Relaxed structures from a DFT study of these cases:
- butanethiol adsorbed on Si(100)-(2×1), with one NH2 and one H on each dimer, and every NH2 on the same side of the row
- the reaction NH2* + BuSH → SBu* + NH3 (BuSH = butanethiol) on Si(100)-(2×1), with one NH2 and one H on each dimer, and every NH2 on the same side of the row
- the reaction BuSH → SBu* + H* (by S-H scission, opening one of the surface's Si-Si bonds; BuSH = butanethiol) on Si(100)-(2×1), with one NH2 and one H on each dimer, and every NH2 on the same side of the row

They can include metastable forms and reference structures, such as a clean host or a free molecule. Learned potentials proposed many of the starting structures, and made any amorphous part.

A slab (C4H35N3SSi56), relaxed in r2SCAN+rVV10 with the first 32 atoms held:
99
Lattice="10.8715 0 0 0 10.8715 0 0 0 32.5" pbc="T T F"
H 0.806 0.806 6.006
H 6.239 0.804 6
H 1.912 1.912 6.006
H 7.35 1.914 6
H 3.524 3.524 6.006
H 8.957 3.522 6
H 4.63 4.63 6.006
H 10.068 4.632 6
H 0.804 6.239 6
H 6.242 6.242 6.006
H 7.348 7.348 6.006
H 1.914 7.35 6
H 3.522 8.957 6
H 8.959 8.959 6.006
H 4.632 10.068 6
H 10.066 10.066 6.006
Si 0 0 6.928
Si 5.436 0 6.928
Si 2.718 2.718 6.928
Si 8.154 2.718 6.928
Si 0 5.436 6.928
Si 5.436 5.436 6.928
Si 2.718 8.154 6.928
Si 8.154 8.154 6.928
Si 4.077 1.359 8.287
Si 9.513 1.359 8.287
Si 1.359 4.077 8.287
Si 6.795 4.077 8.287
Si 4.077 6.795 8.287
Si 9.513 6.795 8.287
Si 1.359 9.513 8.287
Si 6.795 9.513 8.287
Si 8.131 0.023 9.645
Si 5.455 2.696 9.643
Si 10.849 2.742 9.645
Si 8.18 5.413 9.642
Si 2.694 5.46 9.645
Si 0.022 8.13 9.643
Si 5.413 8.177 9.643
Si 2.741 10.85 9.643
Si 1.359 1.359 10.919
Si 4.074 4.077 10.922
Si 6.8 6.798 10.916
Si 9.513 9.51 10.919
Si 6.791 1.36 11.08
Si 9.516 4.08 11.084
Si 1.356 6.795 11.084
Si 4.075 9.513 11.081
Si 2.716 2.716 12.244
Si 5.445 5.435 12.228
Si 8.158 8.151 12.242
Si 0.009 10.861 12.232
Si 8.158 2.714 12.474
Si 0.004 5.436 12.493
Si 2.718 8.15 12.48
Si 5.44 10.865 12.48
Si 9.6 1.287 13.707
Si 3.999 1.422 13.724
Si 1.436 4.002 13.743
Si 6.733 4.154 13.719
Si 4.174 6.735 13.711
Si 9.44 6.869 13.738
Si 6.883 9.448 13.729
Si 1.289 9.58 13.732
Si 2.199 0.511 14.944
Si 4.942 3.215 14.925
Si 3.249 4.945 14.936
Si 7.638 5.947 14.947
Si 0.489 2.229 14.975
Si 5.948 7.677 14.975
Si 10.363 8.664 14.951
Si 8.677 10.393 14.964
H 2.585 0.136 16.342
H 5.327 2.825 16.318
H 8.012 5.558 16.345
H 10.735 8.297 16.351
N 8.384 0.042 16.604
N 0.09 2.699 16.594
N 5.611 8.188 16.606
H 7.822 0.877 16.709
H 5.16 9.091 16.691
H 10.735 3.666 16.776
S 2.813 5.729 16.896
H 10.365 2.08 17.128
H 5.092 7.519 17.164
H 8.037 10.205 17.239
H 2.778 3.362 17.398
C 2.878 4.261 18.008
H 5.016 4.264 18.195
H 1.987 4.318 18.637
C 4.141 4.244 18.853
H 4.122 6.34 19.323
H 4.174 3.289 19.391
C 4.228 5.389 19.854
H 6.388 5.486 19.959
H 3.378 5.328 20.544
C 5.535 5.38 20.633
H 5.662 4.444 21.182
H 5.578 6.197 21.355

A slab (C4H35N3SSi56), relaxed in r2SCAN+rVV10 with the first 32 atoms held:
99
Lattice="10.8715 0 0 0 10.8715 0 0 0 32.5" pbc="T T F"
H 0.806 0.806 6.006
H 6.239 0.804 6
H 1.912 1.912 6.006
H 7.35 1.914 6
H 3.524 3.524 6.006
H 8.957 3.522 6
H 4.63 4.63 6.006
H 10.068 4.632 6
H 0.804 6.239 6
H 6.242 6.242 6.006
H 7.348 7.348 6.006
H 1.914 7.35 6
H 3.522 8.957 6
H 8.959 8.959 6.006
H 4.632 10.068 6
H 10.066 10.066 6.006
Si 0 0 6.928
Si 5.436 0 6.928
Si 2.718 2.718 6.928
Si 8.154 2.718 6.928
Si 0 5.436 6.928
Si 5.436 5.436 6.928
Si 2.718 8.154 6.928
Si 8.154 8.154 6.928
Si 4.077 1.359 8.287
Si 9.513 1.359 8.287
Si 1.359 4.077 8.287
Si 6.795 4.077 8.287
Si 4.077 6.795 8.287
Si 9.513 6.795 8.287
Si 1.359 9.513 8.287
Si 6.795 9.513 8.287
Si 8.131 0.023 9.642
Si 5.448 2.7 9.647
Si 10.851 2.742 9.647
Si 8.183 5.412 9.639
Si 2.694 5.457 9.647
Si 0.026 8.123 9.64
Si 5.412 8.179 9.643
Si 2.74 10.855 9.645
Si 1.364 1.368 10.929
Si 4.064 4.076 10.936
Si 6.803 6.797 10.907
Si 9.515 9.504 10.906
Si 6.79 1.362 11.073
Si 9.521 4.085 11.085
Si 1.356 6.787 11.088
Si 4.071 9.513 11.08
Si 5.455 5.434 12.221
Si 8.163 8.147 12.229
Si 0.017 10.846 12.218
Si 2.702 2.728 12.281
Si 8.156 2.72 12.462
Si 0.004 5.435 12.509
Si 2.719 8.144 12.479
Si 5.438 10.87 12.471
Si 9.589 1.269 13.668
Si 4.012 1.424 13.733
Si 6.739 4.157 13.717
Si 4.187 6.735 13.698
Si 9.438 6.875 13.739
Si 6.878 9.443 13.703
Si 1.29 9.572 13.73
Si 1.404 3.998 13.804
Si 2.211 0.501 14.933
Si 4.944 3.23 14.925
Si 3.25 4.964 14.933
Si 8.657 10.392 14.94
Si 0.448 2.169 14.979
Si 7.644 5.948 14.95
Si 5.959 7.68 14.964
Si 10.356 8.673 14.953
H 2.581 0.12 16.335
H 5.348 2.866 16.319
H 8.013 5.567 16.348
H 10.719 8.31 16.357
N 10.63 2.453 16.546
N 8.317 0.081 16.566
H 7.656 0.848 16.622
N 5.658 8.227 16.59
H 5.175 9.114 16.664
H 9.952 1.746 16.822
S 2.913 5.949 16.819
H 2.81 2.913 17.204
H 5.193 7.561 17.197
H 8.018 10.231 17.213
H 0.383 2.633 17.318
H 0.986 4.642 17.38
C 1.957 4.782 17.858
C 2.643 3.455 18.145
H 4.744 1.648 18.275
H 4.66 4.165 18.317
H 1.951 2.835 18.733
H 1.788 5.333 18.787
C 3.958 3.565 18.903
C 4.56 2.199 19.201
H 5.509 2.286 19.733
H 3.886 1.594 19.813
H 3.788 4.112 19.837

A slab (H28N4Si56), relaxed in r2SCAN+rVV10 with the first 32 atoms held:
88
Lattice="10.8715 0 0 0 10.8715 0 0 0 32.5" pbc="T T F"
H 0.806 0.806 6.006
H 6.239 0.804 6
H 1.912 1.912 6.006
H 7.35 1.914 6
H 3.524 3.524 6.006
H 8.957 3.522 6
H 4.63 4.63 6.006
H 10.068 4.632 6
H 0.804 6.239 6
H 6.242 6.242 6.006
H 7.348 7.348 6.006
H 1.914 7.35 6
H 3.522 8.957 6
H 8.959 8.959 6.006
H 4.632 10.068 6
H 10.066 10.066 6.006
Si 0 0 6.928
Si 5.436 0 6.928
Si 2.718 2.718 6.928
Si 8.154 2.718 6.928
Si 0 5.436 6.928
Si 5.436 5.436 6.928
Si 2.718 8.154 6.928
Si 8.154 8.154 6.928
Si 4.077 1.359 8.287
Si 9.513 1.359 8.287
Si 1.359 4.077 8.287
Si 6.795 4.077 8.287
Si 4.077 6.795 8.287
Si 9.513 6.795 8.287
Si 1.359 9.513 8.287
Si 6.795 9.513 8.287
Si 8.13 0.024 9.645
Si 5.455 2.697 9.644
Si 10.848 2.741 9.644
Si 8.178 5.414 9.642
Si 2.695 5.459 9.645
Si 0.024 8.128 9.642
Si 5.413 8.178 9.643
Si 2.739 10.852 9.644
Si 1.361 1.364 10.924
Si 4.073 4.075 10.925
Si 6.797 6.795 10.917
Si 9.514 9.51 10.915
Si 6.792 1.362 11.081
Si 9.515 4.08 11.082
Si 1.356 6.792 11.084
Si 4.076 9.515 11.079
Si 5.443 5.431 12.234
Si 8.162 8.146 12.236
Si 0.009 10.862 12.231
Si 2.713 2.723 12.254
Si 5.436 -0.001 12.48
Si 8.157 2.719 12.477
Si 0.009 5.423 12.49
Si 2.725 8.148 12.475
Si 9.586 1.276 13.707
Si 4.007 1.431 13.731
Si 6.727 4.149 13.729
Si 4.167 6.729 13.717
Si 9.448 6.862 13.726
Si 6.878 9.441 13.716
Si 1.29 9.574 13.722
Si 1.435 4.004 13.762
Si 2.21 0.501 14.936
Si 4.933 3.224 14.945
Si 7.645 5.949 14.941
Si 10.357 8.668 14.929
Si 0.482 2.189 14.967
Si 3.251 4.954 14.967
Si 5.95 7.674 14.965
Si 8.64 10.39 14.959
H 2.583 0.127 16.34
H 5.3 2.858 16.349
H 8.021 5.571 16.342
H 10.739 8.291 16.329
N 8.115 0.053 16.52
N 10.802 2.427 16.61
N 3.01 5.483 16.616
N 5.636 8.199 16.6
H 10.016 3.054 16.731
H 5.1 9.054 16.686
H 2.402 6.281 16.751
H 8.791 0.565 17.073
H 7.615 10.254 17.089
H 5.228 7.499 17.209
H 0.627 2.634 17.314
H 2.789 4.778 17.307

A slab (C4H38N4SSi56), relaxed in r2SCAN+rVV10 with the first 32 atoms held:
103
Lattice="10.8715 0 0 0 10.8715 0 0 0 32.5" pbc="T T F"
H 0.806 0.806 6.006
H 6.239 0.804 6
H 1.912 1.912 6.006
H 7.35 1.914 6
H 3.524 3.524 6.006
H 8.957 3.522 6
H 4.63 4.63 6.006
H 10.068 4.632 6
H 0.804 6.239 6
H 6.242 6.242 6.006
H 7.348 7.348 6.006
H 1.914 7.35 6
H 3.522 8.957 6
H 8.959 8.959 6.006
H 4.632 10.068 6
H 10.066 10.066 6.006
Si 0 0 6.928
Si 5.436 0 6.928
Si 2.718 2.718 6.928
Si 8.154 2.718 6.928
Si 0 5.436 6.928
Si 5.436 5.436 6.928
Si 2.718 8.154 6.928
Si 8.154 8.154 6.928
Si 4.077 1.359 8.287
Si 9.513 1.359 8.287
Si 1.359 4.077 8.287
Si 6.795 4.077 8.287
Si 4.077 6.795 8.287
Si 9.513 6.795 8.287
Si 1.359 9.513 8.287
Si 6.795 9.513 8.287
Si 8.153 0.018 9.645
Si 5.446 2.704 9.644
Si 2.705 5.432 9.643
Si 8.175 5.41 9.641
Si 0.016 8.151 9.634
Si 5.41 8.18 9.644
Si 2.737 10.851 9.648
Si 10.846 2.742 9.651
Si 1.355 1.361 10.934
Si 6.79 6.789 10.911
Si 6.815 1.375 11.041
Si 4.05 4.039 10.968
Si 1.352 6.791 11.019
Si 9.545 9.537 10.959
Si 9.505 4.076 11.088
Si 4.074 9.519 11.084
Si 5.428 5.428 12.234
Si 8.164 8.149 12.216
Si 0.041 0.03 12.318
Si 2.675 2.674 12.324
Si 5.47 0.038 12.429
Si 0 5.473 12.435
Si 2.695 8.111 12.426
Si 8.141 2.712 12.487
Si 1.415 4.093 13.716
Si 6.708 4.156 13.732
Si 4.151 6.739 13.701
Si 9.431 6.865 13.714
Si 1.307 9.516 13.735
Si 6.874 9.453 13.662
Si 9.563 1.291 13.775
Si 4.059 1.409 13.759
H 4.07 9.47 14.803
Si 7.613 5.979 14.918
Si 5.943 7.696 14.918
Si 10.346 8.65 14.937
Si 10.845 2.81 15.047
Si 4.918 3.242 14.967
Si 3.234 4.981 14.971
Si 8.607 10.354 14.973
Si 3.031 10.542 14.956
N 9.636 3.724 15.858
H 8.723 3.341 16.053
H 10.713 8.255 16.339
H 5.3 2.897 16.372
H 7.892 5.71 16.364
H 2.87 10.606 16.433
S 1.414 2.088 16.473
H 9.865 4.475 16.491
N 7.952 10.73 16.537
N 2.943 5.488 16.613
N 5.702 8.174 16.589
H 2.465 6.371 16.739
H 4.961 8.851 16.73
H 0.269 0.016 16.907
H 7.308 10.029 16.892
H 2.539 4.791 17.227
H 5.551 7.402 17.228
H 8.583 0.151 17.27
C 0.431 0.928 17.491
H 10.334 1.4 17.681
H 2.133 0.219 18.591
C 1.129 0.601 18.799
H 0.215 9.538 19
H 1.258 1.517 19.384
C 0.347 10.441 19.607
H 10.211 10.825 19.805
H 2.029 9.683 20.742
C 1.031 10.089 20.92
H 0.463 9.343 21.479
H 1.142 0.1 21.553

A slab (C4H38N4SSi56), relaxed in r2SCAN+rVV10 with the first 32 atoms held:
103
Lattice="10.8715 0 0 0 10.8715 0 0 0 32.5" pbc="T T F"
H 0.806 0.806 6.006
H 6.239 0.804 6
H 1.912 1.912 6.006
H 7.35 1.914 6
H 3.524 3.524 6.006
H 8.957 3.522 6
H 4.63 4.63 6.006
H 10.068 4.632 6
H 0.804 6.239 6
H 6.242 6.242 6.006
H 7.348 7.348 6.006
H 1.914 7.35 6
H 3.522 8.957 6
H 8.959 8.959 6.006
H 4.632 10.068 6
H 10.066 10.066 6.006
Si 0 0 6.928
Si 5.436 0 6.928
Si 2.718 2.718 6.928
Si 8.154 2.718 6.928
Si 0 5.436 6.928
Si 5.436 5.436 6.928
Si 2.718 8.154 6.928
Si 8.154 8.154 6.928
Si 4.077 1.359 8.287
Si 9.513 1.359 8.287
Si 1.359 4.077 8.287
Si 6.795 4.077 8.287
Si 4.077 6.795 8.287
Si 9.513 6.795 8.287
Si 1.359 9.513 8.287
Si 6.795 9.513 8.287
Si 8.129 0.023 9.642
Si 5.453 2.696 9.644
Si 10.85 2.742 9.645
Si 8.18 5.414 9.643
Si 2.694 5.459 9.644
Si 0.023 8.127 9.642
Si 5.413 8.178 9.644
Si 2.741 10.853 9.645
Si 1.364 1.367 10.925
Si 4.071 4.076 10.924
Si 6.798 6.796 10.917
Si 9.51 9.507 10.911
Si 6.79 1.358 11.078
Si 9.518 4.081 11.084
Si 1.357 6.791 11.084
Si 4.076 9.515 11.082
Si 5.444 5.43 12.229
Si 8.155 8.154 12.24
Si 0.008 10.857 12.219
Si 2.712 2.73 12.261
Si 8.156 2.714 12.468
Si 0.011 5.428 12.496
Si 2.725 8.145 12.476
Si 5.439 10.867 12.484
Si 9.601 1.283 13.69
Si 4.007 1.433 13.729
Si 6.73 4.145 13.72
Si 4.172 6.725 13.712
Si 9.442 6.867 13.726
Si 6.882 9.449 13.736
Si 1.289 9.578 13.718
Si 1.451 4.024 13.78
Si 2.199 0.509 14.925
Si 4.938 3.225 14.942
Si 7.645 5.941 14.935
Si 10.363 8.664 14.938
Si 0.487 2.22 14.958
Si 3.269 4.971 15.004
Si 5.952 7.664 14.965
Si 8.68 10.397 14.961
H 2.583 0.118 16.316
H 5.337 2.841 16.337
H 8.023 5.561 16.334
H 10.739 8.287 16.339
N 8.4 0.056 16.604
N 0.032 2.629 16.601
N 3.078 5.518 16.636
N 5.626 8.134 16.61
H 7.799 0.866 16.704
H 10.469 3.538 16.713
H 5.146 9.016 16.733
H 2.518 6.346 16.797
H 10.313 1.933 17.048
H 5.162 7.43 17.172
H 8.081 10.212 17.247
H 2.92 4.842 17.38
H 3.738 1.778 17.983
H 1.939 8.81 18
H 3.978 10.232 18.025
H 1.397 2.966 18.205
H 1.689 0.416 18.429
H 3.266 7.924 18.766
C 2.612 8.793 18.862
C 3.404 10.091 18.948
C 3.282 1.737 18.976
C 2.512 0.44 19.152
S 2.265 3.23 19.217
H 4.089 1.818 19.708
H 2 8.647 19.755
H 4.139 10.033 19.757
H 2.052 0.412 20.145
